Relaxed surfaces of ScHf (P-6m2)

Miller indices refer to the conventional cell with roughly a = 3.2 Å, c = 5.1 Å. A slab's termination, or an adsorbate's site, needn't be the most stable one. Unless it was free, the lattice is the bulk crystal's, which may come from another functional.

A (10-11) slab (6 Hf and 6 Sc atoms), relaxed in r2SCAN with the first 4 atoms held:
12
Lattice="3.2418 0 0 1.6209 5.8187 0 0 0 27.7052" pbc="T T F"
Hf 3.242 4.89 12.418
Sc 3.242 1.755 12.828
Hf 1.621 3.536 14.877
Sc 1.621 0.4 15.287
Hf 1.621 1.772 7.678
Sc 3.242 4.385 7.937
Hf 3.242 0.471 9.907
Sc 1.621 3.142 10.383
Hf 3.242 2.145 17.383
Sc 1.621 4.809 17.765
Hf 1.621 0.831 19.632
Sc 3.242 3.447 20.198

A (0001) slab (3 Hf and 3 Sc atoms), relaxed in r2SCAN with the first 2 atoms held:
6
Lattice="3.2418 0 0 -1.6209 2.8075 0 0 0 27.7416" pbc="T T F"
Sc 0 0 12.597
Hf 0 1.872 15.145
Sc 0 0 7.581
Hf 0 1.872 9.983
Sc 0 0 17.73
Hf 0 1.872 20.177

A (10-12) slab (8 Hf and 8 Sc atoms), relaxed in r2SCAN with the first 6 atoms held:
16
Lattice="3.2418 0 0 0 7.5831 0 0 0 28.8374" pbc="T T F"
Hf 0 6.524 11.903
Sc 1.621 1.347 13.161
Hf 1.621 4.445 13.79
Sc 0 6.851 15.048
Hf 0 2.367 15.677
Sc 1.621 4.772 16.935
Sc 0 7.464 7.57
Hf 0 3.062 8.208
Sc 1.621 5.484 9.457
Hf 1.621 1.005 9.88
Sc 0 3.418 11.29
Hf 1.621 0.347 17.565
Sc 0 2.725 18.898
Hf 0 5.813 19.366
Sc 1.621 0.573 20.715
Hf 1.621 4.031 21.129

A (20-23) slab (14 Hf and 14 Sc atoms), relaxed in r2SCAN with the first 12 atoms held:
28
Lattice="3.2418 0 0 1.6209 13.2227 0 0 0 29.248" pbc="T T F"
Sc 1.621 9.646 11.829
Hf 1.621 12.803 12.009
Sc 1.621 2.141 12.911
Hf 1.621 5.297 13.091
Sc 3.242 7.858 13.993
Hf 3.242 11.015 14.173
Sc 3.242 0.352 15.075
Hf 3.242 3.509 15.255
Sc 1.621 6.07 16.157
Hf 1.621 9.226 16.337
Sc 3.242 11.787 17.239
Hf 1.621 1.721 17.42
Sc 1.621 13.009 7.627
Hf 3.242 3.018 7.81
Sc 1.621 5.625 8.549
Hf 1.621 8.925 8.848
Hf 1.621 1.299 9.743
Sc 3.242 11.419 9.771
Sc 3.242 3.957 10.742
Hf 3.242 7.143 10.815
Sc 3.242 4.232 18.395
Hf 3.242 7.416 18.55
Sc 1.621 10.034 19.439
Hf 1.621 13.123 19.485
Sc 1.621 2.339 20.526
Hf 1.621 5.757 20.558
Hf 3.242 11.639 21.477
Sc 3.242 8.297 21.551

A (11-20) slab (10 Hf and 10 Sc atoms), relaxed in r2SCAN:
20
Lattice="5.0966 0 0 0 5.6149 0 0 0 29.588" pbc="T T F"
Sc 0 0.22 7.493
Hf 2.548 3.532 7.67
Sc 0 2.868 9.141
Hf 2.548 0.924 9.209
Sc 0 0.019 10.711
Hf 2.548 3.714 10.718
Hf 2.548 0.915 12.364
Sc 0 2.806 12.358
Hf 2.548 3.725 13.997
Sc 0 5.607 13.987
Hf 2.548 0.918 15.591
Sc 0 2.799 15.601
Hf 2.548 3.723 17.224
Sc 0 5.614 17.23
Hf 2.548 0.907 18.87
Sc 0 2.826 18.877
Sc 0 0.061 20.447
Hf 2.548 3.731 20.379
Hf 2.548 0.725 21.918
Sc 0 3.027 22.095

A (10-10) slab (6 Hf and 6 Sc atoms), relaxed in r2SCAN with the first 4 atoms held:
12
Lattice="3.2418 0 0 0 5.0966 0 0 0 29.9731" pbc="T T F"
Sc 0 0 13.115
Hf 1.621 2.548 14.051
Sc 1.621 0 15.922
Hf 0 2.548 16.858
Sc 0 0 7.505
Hf 1.621 2.548 8.59
Sc 1.621 0 10.256
Hf 0 2.548 11.222
Sc 0 0 18.736
Hf 1.621 2.548 19.756
Sc 1.621 0 21.498
Hf 0 2.548 22.353

A (10-13) slab (11 Hf and 11 Sc atoms), relaxed in r2SCAN with the first 10 atoms held:
22
Lattice="3.2418 0 0 1.6209 9.8444 0 0 0 29.777" pbc="T T F"
Hf 1.621 3.157 11.86
Sc 1.621 7.679 12.103
Hf 3.242 0.755 13.314
Sc 3.242 5.277 13.556
Hf 3.242 8.198 14.767
Sc 1.621 2.875 15.01
Hf 1.621 5.796 16.221
Sc 3.242 0.473 16.463
Hf 3.242 3.394 17.674
Sc 3.242 7.916 17.917
Hf 1.621 0.358 7.662
Sc 1.621 5.12 7.816
Hf 1.621 8.035 9.033
Sc 3.242 2.608 9.192
Hf 3.242 5.511 10.327
Sc 1.621 0.244 10.662
Hf 1.621 1.116 19.204
Sc 1.621 5.53 19.43
Hf 1.621 8.431 20.43
Sc 3.242 3.139 20.923
Hf 3.242 6.429 21.89
Sc 1.621 0.363 22.183

A (20-21) slab (12 Hf and 12 Sc atoms), relaxed in r2SCAN with the first 10 atoms held:
24
Lattice="3.2418 0 0 1.6209 10.5729 0 0 0 30.1123" pbc="T T F"
Hf 3.242 1.463 11.786
Sc 1.621 9.082 12.913
Hf 3.242 6.377 13.139
Sc 3.242 3.423 14.267
Hf 1.621 0.717 14.492
Sc 3.242 8.336 15.62
Hf 1.621 5.631 15.846
Sc 1.621 2.677 16.973
Hf 1.621 10.545 17.199
Sc 1.621 7.591 18.327
Sc 3.242 0.038 7.597
Hf 3.242 7.977 7.866
Sc 3.242 4.852 8.764
Hf 1.621 2.155 9.285
Sc 3.242 9.842 10.22
Hf 1.621 7.122 10.319
Sc 1.621 4.213 11.507
Hf 3.242 4.864 18.628
Sc 3.242 1.88 19.698
Hf 3.242 9.772 19.955
Sc 3.242 6.851 21.003
Hf 1.621 4.077 21.098
Sc 1.621 1.135 22.38
Hf 1.621 9.108 22.485

A (21-30) slab (15 Hf and 15 Sc atoms), relaxed in r2SCAN with the first 14 atoms held:
30
Lattice="5.0966 0 0 0 8.5769 0 0 0 30.2094" pbc="T T F"
Sc 0 3.676 11.744
Hf 2.548 1.838 12.098
Sc 0 6.739 12.806
Hf 2.548 4.901 13.159
Sc 0 1.225 13.867
Hf 2.548 7.964 14.22
Sc 0 4.288 14.928
Hf 2.548 2.451 15.282
Sc 0 7.352 15.989
Hf 2.548 5.514 16.343
Sc 0 1.838 17.05
Hf 2.548 0 17.404
Sc 0 4.901 18.111
Hf 2.548 3.063 18.465
Sc 0 8.467 7.553
Hf 2.548 6.474 8.109
Sc 0 3.288 8.473
Hf 2.548 1.117 8.993
Sc 0 6.153 9.718
Hf 2.548 4.315 10.108
Sc 0 0.698 10.618
Hf 2.548 7.371 11.036
Sc 0 7.977 19.196
Hf 2.548 6.07 19.574
Sc 0 2.484 20.166
Hf 2.548 0.6 20.515
Sc 0 5.573 21.305
Hf 2.548 3.682 21.539
Sc 0 0.2 22.296
Hf 2.548 6.678 22.492

A (11-22) slab (11 Hf and 11 Sc atoms), relaxed in r2SCAN:
22
Lattice="5.6149 0 0 0 6.0403 0 0 0 28.6767" pbc="T T F"
Sc 0.021 5.992 7.557
Hf 4.711 2.923 7.726
Sc 2.858 5.145 8.845
Hf 1.792 2.133 8.947
Hf 4.67 1.317 10.209
Sc 5.609 4.344 10.258
Hf 1.9 0.41 11.58
Sc 2.799 3.434 11.611
Sc 5.609 2.537 12.957
Hf 4.674 5.563 12.999
Sc 2.798 1.691 14.338
Hf 1.844 4.711 14.338
Sc 5.609 0.844 15.719
Hf 4.674 3.858 15.678
Hf 1.9 2.971 17.097
Sc 2.799 5.987 17.066
Sc 5.609 5.077 18.418
Hf 4.67 2.064 18.468
Hf 1.792 1.248 19.73
Sc 2.858 4.276 19.831
Hf 4.711 0.458 20.951
Sc 0.021 3.43 21.119

A (0001) slab (12 Hf and 12 Sc atoms), relaxed in r2SCAN:
24
Lattice="3.2418 0 0 0 11.2299 0 0 0 30.2899" pbc="T T F"
Sc 0 11.105 7.669
Sc 1.621 8.322 7.768
Hf 1.621 4.713 9.979
Hf 0 1.899 10.054
Hf 1.621 10.333 10.056
Hf 0 7.498 10.175
Sc 1.621 2.839 12.518
Sc 0 5.592 12.532
Sc 0 0.033 12.623
Sc 1.621 8.444 12.659
Hf 0 1.904 15.113
Hf 1.621 4.693 15.141
Hf 1.621 10.308 15.149
Hf 0 7.518 15.177
Sc 1.621 2.829 17.631
Sc 0 5.648 17.666
Sc 1.621 8.454 17.772
Sc 0 11.207 17.758
Hf 0 1.883 20.115
Hf 1.621 4.718 20.234
Hf 0 7.514 20.236
Hf 1.621 10.328 20.311
Sc 1.621 2.707 22.522
Sc 0 5.49 22.621
